Relaxed structures from a DFT study of O at the Σ9 (221)[1-10] symmetric tilt grain boundary in bcc Mo

They can include metastable forms and reference structures, such as a clean host or a free molecule. Learned potentials proposed many of the starting structures, and made any amorphous part.

A periodic cell (Mo144O), relaxed in r2SCAN with the first 21 atoms held:
145
Lattice="6.6838 6.6838 0 -6.6838 6.6838 0 0 0 25.7116" pbc="T T T"
Mo -2.228 5.874 0.525
Mo 2.228 5.874 0.525
Mo 0 12.558 0.525
Mo 0 4.36 0.55
Mo -2.228 11.044 0.55
Mo 2.228 11.044 0.55
Mo -2.228 2.847 0.97
Mo 2.228 2.847 0.97
Mo 0 9.531 0.97
Mo 0 1.44 1.784
Mo -2.228 8.124 1.784
Mo 2.228 8.124 1.784
Mo -2.228 5.255 23.908
Mo 2.228 5.255 23.908
Mo 0 11.939 23.908
Mo -4.456 6.87 24.622
Mo 0 6.87 24.622
Mo 4.456 6.87 24.622
Mo 0 1.664 24.924
Mo -2.228 8.348 24.924
Mo 2.228 8.348 24.924
Mo -4.455 6.622 2.269
Mo 0.002 6.624 2.267
Mo 4.457 6.623 2.268
Mo -2.222 5.064 2.835
Mo 2.23 5.062 2.834
Mo 0.003 11.746 2.835
Mo 0.004 3.616 3.235
Mo -2.224 10.3 3.238
Mo 2.231 10.3 3.237
Mo -4.451 8.823 3.794
Mo 0.005 8.823 3.791
Mo 4.457 8.823 3.793
Mo 0.002 0.674 4.354
Mo -2.223 7.359 4.351
Mo 2.234 7.358 4.354
Mo -4.45 5.857 4.86
Mo 0.007 5.859 4.863
Mo 4.461 5.857 4.86
Mo -2.225 4.367 5.373
Mo 2.237 4.367 5.372
Mo 0.007 11.056 5.378
Mo 0.003 2.887 5.897
Mo -2.214 9.574 5.9
Mo 2.232 9.576 5.904
Mo -4.451 8.091 6.416
Mo 0.01 8.096 6.419
Mo 4.461 8.092 6.425
Mo -2.218 6.606 6.948
Mo 2.242 6.611 6.951
Mo 0.006 13.287 6.951
Mo -4.441 5.121 7.482
Mo 0.011 5.125 7.469
Mo 4.463 5.124 7.48
Mo -2.217 3.636 7.995
Mo 2.232 3.641 7.972
Mo 0.012 10.326 8.004
Mo 0.002 2.16 8.509
Mo -2.21 8.847 8.497
Mo 2.233 8.846 8.519
Mo -4.455 7.349 9.031
Mo 0.023 7.357 9.031
Mo 4.478 7.355 9.057
Mo -2.208 5.872 9.554
Mo 2.244 5.88 9.558
Mo 0.006 12.545 9.566
Mo 0.007 4.407 10.098
Mo -2.213 11.073 10.132
Mo 2.241 11.08 10.133
Mo -2.232 2.912 10.628
Mo 2.246 2.92 10.552
Mo 0.015 9.611 10.64
Mo -2.211 8.157 11.002
Mo 0.025 1.479 11.067
Mo 2.258 8.189 11.055
Mo -4.441 6.579 11.675
Mo 0.043 6.64 11.681
Mo 4.487 6.576 11.712
Mo -2.212 5.113 12.078
Mo 2.26 5.114 12.062
Mo 0.016 11.804 12.082
Mo -0.015 3.798 12.744
Mo -4.186 9.107 13.126
Mo 0.052 0.776 13.421
Mo -2.19 2.296 13.379
Mo -2.149 7.488 13.352
Mo 2.247 7.49 13.386
Mo 0.046 9.026 13.408
Mo -2.171 10.532 13.845
Mo 2.253 10.524 13.789
O 1.397 1.793 14.649
Mo -2.189 5.17 14.67
Mo 2.223 5.204 14.675
Mo 0.017 11.88 14.688
Mo -4.383 6.656 15.08
Mo 0.023 6.685 15.118
Mo 4.431 6.697 15.124
Mo -2.154 8.27 15.709
Mo 2.214 8.267 15.723
Mo -0.183 1.531 15.873
Mo 2.244 3.019 16.132
Mo 0.02 9.725 16.133
Mo -2.252 3.023 16.155
Mo -4.452 4.51 16.685
Mo 0.004 4.503 16.68
Mo 4.45 4.513 16.681
Mo -2.23 5.989 17.223
Mo 2.218 5.976 17.232
Mo -0.002 12.68 17.239
Mo 0 7.488 17.746
Mo -4.447 7.485 17.763
Mo 4.393 7.472 17.798
Mo -0.014 2.306 18.309
Mo -2.229 8.987 18.257
Mo 2.216 8.983 18.272
Mo -2.242 3.787 18.802
Mo 2.233 3.784 18.789
Mo -0.007 10.468 18.799
Mo -4.464 5.275 19.312
Mo -0.007 5.273 19.304
Mo 4.453 5.272 19.314
Mo -2.23 6.769 19.841
Mo -0.009 0.083 19.856
Mo 2.208 6.76 19.861
Mo -4.455 8.255 20.372
Mo -0.006 8.255 20.366
Mo 4.442 8.254 20.38
Mo -0.004 3.069 20.89
Mo -2.237 9.751 20.887
Mo 2.223 9.753 20.888
Mo 2.221 4.546 21.401
Mo -2.231 4.55 21.398
Mo -0.004 11.227 21.399
Mo 4.45 6.05 21.95
Mo -4.457 6.053 21.946
Mo -0.009 6.049 21.951
Mo -0.003 0.846 22.453
Mo -2.23 7.533 22.451
Mo 2.22 7.532 22.454
Mo -2.231 2.333 23.029
Mo 2.223 2.332 23.026
Mo -0.003 9.017 23.024
Mo -0.003 3.82 23.502
Mo -2.231 10.503 23.501
Mo 2.225 10.504 23.503

A periodic cell (Mo144O), relaxed in r2SCAN with the first 21 atoms held:
145
Lattice="6.6838 6.6838 0 -6.6838 6.6838 0 0 0 25.7116" pbc="T T T"
Mo -2.228 5.874 0.525
Mo 2.228 5.874 0.525
Mo 0 12.558 0.525
Mo 0 4.36 0.55
Mo -2.228 11.044 0.55
Mo 2.228 11.044 0.55
Mo -2.228 2.847 0.97
Mo 2.228 2.847 0.97
Mo 0 9.531 0.97
Mo 0 1.44 1.784
Mo -2.228 8.124 1.784
Mo 2.228 8.124 1.784
Mo -2.228 5.255 23.908
Mo 2.228 5.255 23.908
Mo 0 11.939 23.908
Mo -4.456 6.87 24.622
Mo 0 6.87 24.622
Mo 4.456 6.87 24.622
Mo 0 1.664 24.924
Mo -2.228 8.348 24.924
Mo 2.228 8.348 24.924
Mo -4.457 6.615 2.272
Mo 0.001 6.616 2.276
Mo 4.46 6.62 2.275
Mo -2.224 5.049 2.832
Mo 2.236 5.051 2.833
Mo 0.002 11.737 2.837
Mo 0.004 3.601 3.243
Mo -2.223 10.292 3.243
Mo 2.227 10.288 3.243
Mo -4.453 8.811 3.792
Mo 0.003 8.81 3.791
Mo 4.46 8.807 3.802
Mo 0.004 0.656 4.368
Mo -2.234 7.342 4.359
Mo 2.238 7.342 4.36
Mo -4.454 5.838 4.868
Mo 0.009 5.833 4.854
Mo 4.465 5.839 4.874
Mo -2.233 4.344 5.373
Mo 2.239 4.346 5.376
Mo 0.002 11.039 5.384
Mo 0.001 2.862 5.909
Mo -2.213 9.551 5.904
Mo 2.225 9.552 5.904
Mo -4.464 8.071 6.445
Mo 0.007 8.066 6.41
Mo 4.464 8.071 6.444
Mo -2.209 6.568 6.936
Mo 2.238 6.576 6.958
Mo 0.001 13.263 6.984
Mo -4.465 5.096 7.492
Mo -0.003 5.093 7.455
Mo 4.471 5.099 7.501
Mo -2.233 3.601 7.983
Mo 2.246 3.612 7.976
Mo -0.002 10.314 8.012
Mo -2.208 8.809 8.49
Mo 2.199 8.81 8.504
Mo -0.043 2.129 8.592
Mo -4.365 7.283 8.994
Mo -0.006 7.326 9.03
Mo 4.426 7.295 9.092
Mo -2.263 5.839 9.584
Mo 2.232 5.844 9.566
Mo 0.017 12.579 9.674
Mo -0.007 4.475 10.029
Mo 2.215 11.042 10.177
Mo -2.228 11.052 10.164
O 0.799 1.159 10.259
Mo 2.313 2.869 10.539
Mo -2.359 2.825 10.554
Mo -0.016 9.509 10.568
Mo -2.231 8.113 11.023
Mo 2.191 8.103 11.057
Mo -0.069 2.496 11.637
Mo -0.019 6.556 11.737
Mo 4.425 6.498 11.777
Mo -2.091 4.873 12.082
Mo 2.141 4.969 12.056
Mo -0.034 11.511 12.08
Mo -4.398 6.102 12.422
Mo 0.002 0.683 13.265
Mo 2.216 7.446 13.384
Mo -2.257 7.482 13.357
Mo -0.02 8.976 13.438
Mo -2.271 2.301 13.491
Mo 2.236 2.365 13.462
Mo -2.27 10.502 13.862
Mo 2.239 10.508 13.886
Mo -0.012 3.781 14.048
Mo -0.01 11.919 14.644
Mo -2.238 5.247 14.67
Mo 2.227 5.237 14.675
Mo -0.017 6.739 15.141
Mo 4.461 6.74 15.143
Mo -4.475 6.749 15.159
Mo -0.004 1.595 15.665
Mo -2.233 8.297 15.699
Mo 2.211 8.285 15.716
Mo -2.247 3.055 16.146
Mo 2.229 3.058 16.145
Mo -0.006 9.745 16.115
Mo -4.464 4.539 16.688
Mo -0.006 4.545 16.7
Mo 4.452 4.544 16.683
Mo -2.24 6.021 17.24
Mo 2.226 6.022 17.239
Mo -0.006 12.703 17.235
Mo -4.468 7.523 17.748
Mo 4.463 7.519 17.743
Mo -0.013 7.522 17.751
Mo -0.005 2.329 18.267
Mo -2.227 9.015 18.265
Mo 2.215 9.009 18.267
Mo -2.237 3.81 18.795
Mo 2.228 3.811 18.796
Mo -0.004 10.503 18.791
Mo -4.462 5.296 19.314
Mo -0.004 5.299 19.307
Mo 4.45 5.297 19.311
Mo -0.005 0.107 19.848
Mo -2.234 6.791 19.848
Mo 2.227 6.792 19.845
Mo -4.458 8.274 20.365
Mo -0.003 8.273 20.371
Mo 4.451 8.273 20.367
Mo -0.004 3.085 20.882
Mo -2.228 9.769 20.883
Mo 2.222 9.769 20.882
Mo -2.23 4.561 21.397
Mo 2.224 4.561 21.398
Mo -0.003 11.245 21.397
Mo -4.459 6.064 21.946
Mo -0.002 6.063 21.945
Mo 4.453 6.062 21.945
Mo -0.002 0.858 22.453
Mo -2.231 7.541 22.454
Mo 2.226 7.54 22.453
Mo -2.231 2.34 23.017
Mo 2.227 2.343 23.018
Mo -0.001 9.024 23.021
Mo -0.003 3.824 23.503
Mo -2.229 10.509 23.502
Mo 2.227 10.509 23.5

A periodic cell (Mo144O), relaxed in r2SCAN with the first 21 atoms held:
145
Lattice="6.6838 6.6838 0 -6.6838 6.6838 0 0 0 25.7116" pbc="T T T"
Mo -2.228 5.874 0.525
Mo 2.228 5.874 0.525
Mo 0 12.558 0.525
Mo 0 4.36 0.55
Mo -2.228 11.044 0.55
Mo 2.228 11.044 0.55
Mo -2.228 2.847 0.97
Mo 2.228 2.847 0.97
Mo 0 9.531 0.97
Mo 0 1.44 1.784
Mo -2.228 8.124 1.784
Mo 2.228 8.124 1.784
Mo -2.228 5.255 23.908
Mo 2.228 5.255 23.908
Mo 0 11.939 23.908
Mo -4.456 6.87 24.622
Mo 0 6.87 24.622
Mo 4.456 6.87 24.622
Mo 0 1.664 24.924
Mo -2.228 8.348 24.924
Mo 2.228 8.348 24.924
Mo -4.456 6.615 2.269
Mo 0 6.614 2.269
Mo 4.456 6.614 2.271
Mo -2.228 5.049 2.833
Mo 2.229 5.05 2.832
Mo 0 11.733 2.832
Mo 0.002 3.604 3.24
Mo -2.227 10.288 3.241
Mo 2.228 10.288 3.241
Mo -4.456 8.808 3.794
Mo 0.001 8.808 3.794
Mo 4.456 8.806 3.794
Mo 0 0.655 4.354
Mo -2.229 7.338 4.352
Mo 2.228 7.339 4.355
Mo -4.456 5.836 4.861
Mo 0.001 5.836 4.861
Mo 4.456 5.835 4.86
Mo -2.228 4.346 5.373
Mo 2.228 4.345 5.378
Mo 0 11.029 5.379
Mo 0.002 2.861 5.902
Mo -2.228 9.545 5.904
Mo 2.227 9.545 5.902
Mo -4.457 8.064 6.423
Mo 0.001 8.064 6.422
Mo 4.456 8.066 6.426
Mo -2.227 6.574 6.952
Mo 2.233 6.571 6.955
Mo -0.003 13.255 6.955
Mo -4.455 5.089 7.475
Mo 0.002 5.09 7.475
Mo 4.458 5.088 7.486
Mo -2.227 3.596 7.988
Mo 2.23 3.597 7.995
Mo 0 10.281 7.995
Mo 0.007 2.126 8.52
Mo -2.227 8.81 8.51
Mo 2.223 8.809 8.519
Mo -4.468 7.304 9.038
Mo 0.015 7.303 9.038
Mo 4.457 7.319 9.047
Mo -2.227 5.827 9.551
Mo 2.229 5.835 9.563
Mo 0.002 12.519 9.564
Mo -0.001 4.35 10.109
Mo -2.227 11.028 10.117
Mo 2.231 11.036 10.109
Mo -2.228 2.868 10.607
Mo 2.24 2.869 10.624
Mo -0.009 9.553 10.623
Mo -2.225 8.052 10.962
Mo 0.017 1.457 11.053
Mo 2.216 8.14 11.053
Mo 4.457 6.582 11.633
Mo -4.453 6.514 11.708
Mo 0.003 6.514 11.707
Mo -2.227 4.958 12.062
Mo 2.194 5.05 12.079
Mo 0.034 11.734 12.078
Mo -2.226 7.209 13.31
Mo -0.019 0.759 13.382
Mo -2.228 2.302 13.407
Mo 2.22 2.32 13.395
Mo 2.247 7.444 13.381
Mo 0.005 9.005 13.388
Mo 4.455 4.534 13.479
Mo 0.041 3.78 13.827
O -2.23 9.213 13.775
Mo 2.182 10.464 13.822
Mo -2.23 5.168 14.701
Mo 2.164 5.214 14.722
Mo 0.062 11.898 14.723
Mo -0.022 6.736 15.149
Mo -4.437 6.736 15.15
Mo 4.455 6.71 15.158
Mo 0.002 1.607 15.701
Mo -2.23 8.321 15.696
Mo 2.223 8.291 15.701
Mo -2.229 3.037 16.131
Mo 2.205 3.065 16.175
Mo 0.02 9.749 16.173
Mo -4.44 4.536 16.703
Mo -0.018 4.537 16.703
Mo 4.455 4.547 16.711
Mo -2.229 6.026 17.254
Mo 2.221 6.03 17.256
Mo 0.003 12.714 17.257
Mo -4.448 7.515 17.746
Mo -0.01 7.515 17.747
Mo 4.455 7.528 17.749
Mo -0.003 2.328 18.266
Mo -2.229 9.014 18.265
Mo 2.228 9.012 18.265
Mo -2.229 3.809 18.8
Mo 2.221 3.814 18.804
Mo 0.005 10.497 18.804
Mo -4.453 5.3 19.319
Mo -0.006 5.299 19.319
Mo 4.454 5.296 19.311
Mo 0.003 0.108 19.847
Mo -2.229 6.794 19.848
Mo 2.224 6.792 19.847
Mo -4.455 8.276 20.369
Mo -0.001 8.276 20.369
Mo 4.456 8.271 20.37
Mo -0.002 3.087 20.888
Mo -2.229 9.772 20.887
Mo 2.227 9.77 20.888
Mo -2.229 4.56 21.402
Mo 2.229 4.565 21.399
Mo -0.002 11.248 21.399
Mo -4.456 6.065 21.949
Mo -0.002 6.065 21.95
Mo 4.455 6.068 21.951
Mo -0.001 0.859 22.455
Mo -2.229 7.542 22.454
Mo 2.227 7.543 22.455
Mo -2.229 2.342 23.026
Mo 2.227 2.342 23.023
Mo -0.001 9.024 23.024
Mo 0 3.825 23.503
Mo -2.229 10.509 23.503
Mo 2.226 10.509 23.503

A periodic cell (Mo144O), relaxed in r2SCAN with the first 21 atoms held:
145
Lattice="6.6838 6.6838 0 -6.6838 6.6838 0 0 0 25.7116" pbc="T T T"
Mo -2.228 5.874 0.525
Mo 2.228 5.874 0.525
Mo 0 12.558 0.525
Mo 0 4.36 0.55
Mo -2.228 11.044 0.55
Mo 2.228 11.044 0.55
Mo -2.228 2.847 0.97
Mo 2.228 2.847 0.97
Mo 0 9.531 0.97
Mo 0 1.44 1.784
Mo -2.228 8.124 1.784
Mo 2.228 8.124 1.784
Mo -2.228 5.255 23.908
Mo 2.228 5.255 23.908
Mo 0 11.939 23.908
Mo -4.456 6.87 24.622
Mo 0 6.87 24.622
Mo 4.456 6.87 24.622
Mo 0 1.664 24.924
Mo -2.228 8.348 24.924
Mo 2.228 8.348 24.924
Mo -4.462 6.622 2.266
Mo -0.007 6.621 2.267
Mo 4.45 6.621 2.268
Mo -2.243 5.059 2.83
Mo 2.214 5.059 2.83
Mo -0.012 11.744 2.831
Mo -0.014 3.613 3.236
Mo -2.24 10.297 3.236
Mo 2.214 10.297 3.238
Mo -4.47 8.821 3.791
Mo -0.012 8.822 3.791
Mo 4.441 8.821 3.791
Mo -0.018 0.67 4.351
Mo -2.248 7.354 4.351
Mo 2.209 7.354 4.35
Mo -4.477 5.854 4.859
Mo -0.023 5.853 4.854
Mo 4.438 5.853 4.854
Mo -2.254 4.366 5.372
Mo 2.205 4.364 5.369
Mo -0.024 11.051 5.375
Mo -0.03 2.883 5.897
Mo -2.25 9.565 5.898
Mo 2.202 9.575 5.902
Mo -4.485 8.083 6.417
Mo -0.027 8.089 6.412
Mo 4.428 8.089 6.417
Mo 2.199 6.606 6.932
Mo -2.26 6.6 6.952
Mo -0.028 13.281 6.952
Mo -4.488 5.115 7.478
Mo -0.041 5.118 7.466
Mo 4.428 5.118 7.477
Mo -2.27 3.632 7.991
Mo 2.188 3.626 7.96
Mo -0.033 10.314 7.993
Mo -0.045 2.15 8.509
Mo -2.258 8.839 8.503
Mo 2.191 8.845 8.51
Mo -4.496 7.335 9.046
Mo -0.043 7.358 9.03
Mo 4.429 7.361 9.035
Mo 2.177 5.88 9.506
Mo -2.281 5.869 9.567
Mo -0.032 12.545 9.572
Mo -0.075 4.4 10.085
Mo 4.395 4.398 10.067
Mo 2.175 11.078 10.14
Mo 2.176 2.876 10.53
Mo -2.274 2.92 10.631
Mo -0.053 9.607 10.63
Mo -2.28 8.157 11.035
Mo 2.18 8.167 11.03
Mo -0.032 1.489 11.057
Mo 4.429 6.616 11.611
Mo -4.499 6.565 11.728
Mo -0.074 6.615 11.667
Mo 2.047 5.13 11.914
Mo -2.269 5.075 12.076
Mo -0.072 11.75 12.086
O 3.155 4.084 13.144
Mo -0.046 0.745 13.375
Mo 2.22 2.239 13.363
Mo -2.238 2.3 13.405
Mo -2.227 7.439 13.379
Mo 2.272 7.418 13.354
Mo 0.063 8.943 13.432
Mo -0.083 3.766 13.872
Mo 2.255 10.467 13.855
Mo -1.992 10.361 14.223
Mo -2.211 5.199 14.675
Mo 2.23 5.154 14.688
Mo 0.085 11.865 14.704
Mo -4.444 6.74 15.143
Mo 0.036 6.707 15.138
Mo 4.482 6.722 15.155
Mo 0.029 1.594 15.694
Mo -2.184 8.256 15.736
Mo 2.271 8.252 15.704
Mo -2.209 3.033 16.137
Mo 2.237 3.017 16.197
Mo 0.114 9.685 16.211
Mo -4.405 4.512 16.699
Mo 0.026 4.522 16.679
Mo 4.495 4.52 16.707
Mo -2.202 5.991 17.25
Mo 2.252 5.996 17.254
Mo 0.035 12.677 17.257
Mo -4.429 7.493 17.762
Mo 0.036 7.485 17.762
Mo 4.492 7.497 17.754
Mo 0.017 2.308 18.269
Mo -2.193 8.987 18.288
Mo 2.277 8.98 18.287
Mo -2.198 3.798 18.799
Mo 2.252 3.795 18.806
Mo 0.033 10.478 18.808
Mo -4.431 5.278 19.324
Mo 0.024 5.278 19.323
Mo 4.478 5.282 19.329
Mo 0.023 0.094 19.855
Mo -2.206 6.774 19.857
Mo 2.252 6.773 19.857
Mo -4.438 8.261 20.374
Mo 0.026 8.257 20.379
Mo 4.481 8.258 20.38
Mo 0.016 3.076 20.887
Mo -2.21 9.758 20.893
Mo 2.25 9.758 20.888
Mo -2.212 4.55 21.408
Mo 2.244 4.551 21.41
Mo 0.017 11.233 21.412
Mo -4.444 6.056 21.95
Mo 0.011 6.055 21.949
Mo 4.47 6.054 21.949
Mo 0.012 0.85 22.458
Mo -2.218 7.535 22.457
Mo 2.24 7.533 22.458
Mo -2.22 2.335 23.026
Mo 2.234 2.336 23.023
Mo 0.009 9.019 23.023
Mo 0.006 3.821 23.507
Mo -2.221 10.505 23.508
Mo 2.235 10.504 23.509

A periodic cell (Mo144O), relaxed in r2SCAN with the first 21 atoms held:
145
Lattice="6.6838 6.6838 0 -6.6838 6.6838 0 0 0 25.7116" pbc="T T T"
Mo -2.228 5.874 0.525
Mo 2.228 5.874 0.525
Mo 0 12.558 0.525
Mo 0 4.36 0.55
Mo -2.228 11.044 0.55
Mo 2.228 11.044 0.55
Mo -2.228 2.847 0.97
Mo 2.228 2.847 0.97
Mo 0 9.531 0.97
Mo 0 1.44 1.784
Mo -2.228 8.124 1.784
Mo 2.228 8.124 1.784
Mo -2.228 5.255 23.908
Mo 2.228 5.255 23.908
Mo 0 11.939 23.908
Mo -4.456 6.87 24.622
Mo 0 6.87 24.622
Mo 4.456 6.87 24.622
Mo 0 1.664 24.924
Mo -2.228 8.348 24.924
Mo 2.228 8.348 24.924
Mo -4.461 6.619 2.274
Mo -0.004 6.616 2.271
Mo 4.45 6.613 2.27
Mo -2.242 5.054 2.834
Mo 2.217 5.052 2.834
Mo -0.014 11.736 2.835
Mo -0.013 3.607 3.244
Mo -2.241 10.288 3.243
Mo 2.215 10.291 3.245
Mo -4.469 8.811 3.798
Mo -0.012 8.81 3.797
Mo 4.446 8.812 3.794
Mo -0.024 0.659 4.361
Mo -2.242 7.341 4.358
Mo 2.216 7.344 4.356
Mo -4.477 5.841 4.865
Mo -0.017 5.838 4.864
Mo 4.435 5.842 4.871
Mo -2.247 4.347 5.382
Mo 2.207 4.351 5.379
Mo -0.026 11.036 5.377
Mo -0.021 2.864 5.911
Mo -2.252 9.555 5.911
Mo 2.21 9.552 5.903
Mo -4.481 8.064 6.421
Mo -0.026 8.071 6.43
Mo 4.431 8.066 6.442
Mo -2.252 6.576 6.959
Mo 2.195 6.576 6.962
Mo -0.03 13.255 6.966
Mo -4.488 5.103 7.482
Mo -0.017 5.095 7.488
Mo 4.416 5.096 7.499
Mo -2.252 3.618 7.998
Mo 2.193 3.613 7.991
Mo -0.032 10.294 7.987
Mo -0.036 2.121 8.516
Mo -2.27 8.811 8.512
Mo 2.199 8.826 8.496
Mo -4.495 7.307 9.043
Mo 4.43 7.349 9.036
Mo -0.027 7.315 9.076
Mo -2.244 5.849 9.573
Mo 2.164 5.857 9.59
Mo -0.076 12.517 9.606
Mo -0.034 4.342 10.146
Mo -2.257 10.987 10.128
Mo 2.211 11.093 10.107
Mo 2.176 2.812 10.566
Mo -2.227 2.903 10.615
Mo -0.083 9.512 10.567
Mo -0.064 1.419 11.032
Mo 2.148 8.385 11.02
Mo -2.288 8.117 11.054
O 2.973 6.509 11.453
Mo -4.465 6.545 11.737
Mo -0.08 6.488 11.778
Mo -2.26 5.051 12.078
Mo 0.133 11.551 12.097
Mo 2.126 4.752 12.153
Mo 4.629 6.087 12.505
Mo 2.212 7.388 13.289
Mo 0.034 0.813 13.373
Mo -2.197 2.358 13.428
Mo -2.201 7.474 13.392
Mo 0.047 8.972 13.435
Mo 2.261 2.295 13.458
Mo 0.017 3.835 13.838
Mo -2.183 10.502 13.907
Mo 2.286 10.457 13.882
Mo -2.188 5.231 14.663
Mo 2.273 5.223 14.695
Mo 0.06 11.921 14.67
Mo -4.415 6.732 15.141
Mo 0.048 6.741 15.138
Mo 4.476 6.754 15.162
Mo 0.029 1.612 15.715
Mo -2.191 8.29 15.722
Mo 2.264 8.291 15.668
Mo -2.197 3.06 16.121
Mo 2.253 3.054 16.132
Mo 0.041 9.742 16.123
Mo -4.415 4.542 16.685
Mo 0.028 4.545 16.686
Mo 4.499 4.541 16.694
Mo -2.198 6.022 17.235
Mo 2.256 6.022 17.244
Mo 0.029 12.702 17.237
Mo 0.039 7.52 17.745
Mo -4.432 7.515 17.75
Mo 4.479 7.522 17.756
Mo 0.024 2.331 18.264
Mo -2.203 9.01 18.264
Mo 2.255 9.013 18.257
Mo -2.205 3.813 18.791
Mo 2.253 3.816 18.795
Mo 0.029 10.495 18.795
Mo -4.433 5.299 19.307
Mo 0.019 5.299 19.309
Mo 4.479 5.298 19.314
Mo 0.02 0.106 19.848
Mo -2.206 6.792 19.845
Mo 2.246 6.791 19.848
Mo -4.437 8.274 20.369
Mo 0.018 8.274 20.364
Mo 4.474 8.275 20.364
Mo 0.017 3.086 20.883
Mo -2.212 9.77 20.883
Mo 2.245 9.769 20.883
Mo -2.214 4.562 21.397
Mo 2.241 4.562 21.397
Mo 0.015 11.244 21.397
Mo -4.445 6.063 21.943
Mo 0.009 6.063 21.945
Mo 4.466 6.064 21.946
Mo 0.009 0.858 22.453
Mo -2.218 7.541 22.453
Mo 2.238 7.543 22.453
Mo -2.22 2.342 23.022
Mo 2.235 2.34 23.02
Mo 0.007 9.024 23.019
Mo 0.006 3.825 23.5
Mo -2.222 10.509 23.5
Mo 2.233 10.509 23.502

A slab (Mo144O), relaxed in r2SCAN with the first 21 atoms held:
145
Lattice="6.6838 6.6838 0 -6.6838 6.6838 0 0 0 37.46" pbc="T T F"
Mo -2.228 5.254 17.166
Mo 2.228 5.254 17.166
Mo 0 11.938 17.166
Mo -4.456 6.879 17.912
Mo 0 6.879 17.912
Mo 4.456 6.879 17.912
Mo 0 1.674 18.195
Mo -2.228 8.359 18.195
Mo 2.228 8.358 18.195
Mo 0 4.345 19.529
Mo -2.228 5.859 19.489
Mo 2.228 5.86 19.489
Mo -2.228 11.029 19.529
Mo 2.228 11.029 19.529
Mo 0 12.543 19.489
Mo -2.228 2.831 19.951
Mo 2.228 2.831 19.951
Mo 0 9.515 19.951
Mo 0 1.417 20.765
Mo -2.228 8.102 20.765
Mo 2.228 8.101 20.765
Mo 0 0.926 6.494
Mo -2.228 7.609 6.494
Mo 2.228 7.61 6.494
Mo -2.228 2.347 6.952
Mo 2.228 2.347 6.952
Mo 0 9.031 6.952
Mo 0 3.862 7.424
Mo -2.228 10.545 7.424
Mo 2.228 10.545 7.424
Mo -2.228 5.328 7.859
Mo 2.228 5.328 7.858
Mo 0 12.011 7.858
Mo -4.456 6.789 8.299
Mo 0 6.789 8.299
Mo 4.456 6.789 8.299
Mo 0 1.585 8.868
Mo -2.228 8.269 8.868
Mo 2.228 8.269 8.868
Mo -2.228 3.063 9.406
Mo 2.228 3.063 9.406
Mo 0 9.747 9.406
Mo -4.456 4.554 9.911
Mo 0 4.554 9.911
Mo 4.456 4.554 9.911
Mo -2.228 6.047 10.45
Mo 2.228 6.047 10.45
Mo 0 12.731 10.45
Mo -4.456 7.536 10.978
Mo 0 7.536 10.977
Mo 4.456 7.536 10.978
Mo 0 2.342 11.538
Mo -2.228 9.026 11.538
Mo 2.228 9.026 11.538
Mo -2.228 3.831 12.051
Mo 2.228 3.831 12.051
Mo 0 10.515 12.051
Mo -4.456 5.324 12.56
Mo 0 5.324 12.56
Mo 4.456 5.324 12.56
Mo 0 0.121 13.099
Mo -2.228 6.805 13.099
Mo 2.228 6.805 13.099
Mo -4.456 8.282 13.627
Mo 0 8.282 13.627
Mo 4.456 8.282 13.627
Mo 0 3.092 14.129
Mo -2.228 9.776 14.129
Mo 2.228 9.776 14.129
Mo -2.228 4.566 14.645
Mo 2.228 4.566 14.645
Mo 0 11.25 14.645
Mo -4.456 6.058 15.197
Mo 0 6.058 15.197
Mo 4.456 6.058 15.197
Mo 0 0.857 15.712
Mo -2.228 7.541 15.712
Mo 2.228 7.541 15.712
Mo -2.228 2.338 16.265
Mo 2.228 2.338 16.265
Mo 0 9.022 16.265
Mo 0 3.827 16.749
Mo -2.228 10.511 16.749
Mo 2.228 10.511 16.749
Mo -4.455 6.589 21.27
Mo 0 6.59 21.27
Mo 4.457 6.589 21.269
Mo -2.228 5.026 21.811
Mo 2.228 5.024 21.811
Mo 0 11.709 21.812
Mo 0.001 3.574 22.23
Mo -2.228 10.257 22.231
Mo 2.226 10.258 22.231
Mo -4.455 8.777 22.792
Mo 0.001 8.778 22.795
Mo 4.455 8.78 22.788
Mo -2.228 7.311 23.349
Mo -0.001 0.629 23.35
Mo 2.228 7.314 23.351
Mo -4.456 5.808 23.848
Mo -0.001 5.81 23.844
Mo 4.456 5.812 23.847
Mo -2.228 4.322 24.362
Mo 2.229 4.327 24.362
Mo -0.003 11.007 24.366
Mo 0 2.844 24.892
Mo -2.228 9.533 24.898
Mo 2.228 9.528 24.899
Mo -4.456 8.042 25.413
Mo -0.002 8.044 25.416
Mo 4.458 8.034 25.422
Mo -2.227 6.548 25.928
Mo 2.224 6.547 25.929
Mo 0.002 13.227 25.934
Mo -4.46 5.059 26.487
Mo 0.002 5.059 26.486
Mo 4.455 5.062 26.497
Mo -2.225 3.572 27.011
Mo 2.231 3.568 27.015
Mo 0.001 10.257 27.031
Mo -2.226 8.76 27.547
Mo 0.001 2.08 27.556
Mo 2.219 8.762 27.554
Mo -4.449 7.257 28.05
Mo 4.435 7.286 28.039
Mo -0.002 7.268 28.055
Mo -2.22 5.786 28.593
Mo 2.232 5.808 28.602
Mo -0.021 12.502 28.608
Mo -2.22 11.023 29.147
Mo 2.242 10.985 29.145
Mo 0.004 4.306 29.156
Mo -2.24 2.824 29.591
Mo 2.246 2.852 29.588
Mo -0.008 9.559 29.633
Mo 0.022 1.379 29.995
Mo -2.23 8.074 30.035
Mo 2.229 8.073 30.058
Mo -4.434 6.531 30.505
Mo -0.011 6.554 30.514
Mo 4.389 6.542 30.651
Mo -2.206 5.108 30.961
Mo 2.162 5.108 30.97
Mo 0.031 11.853 31.052
O 5.296 5.834 32.196
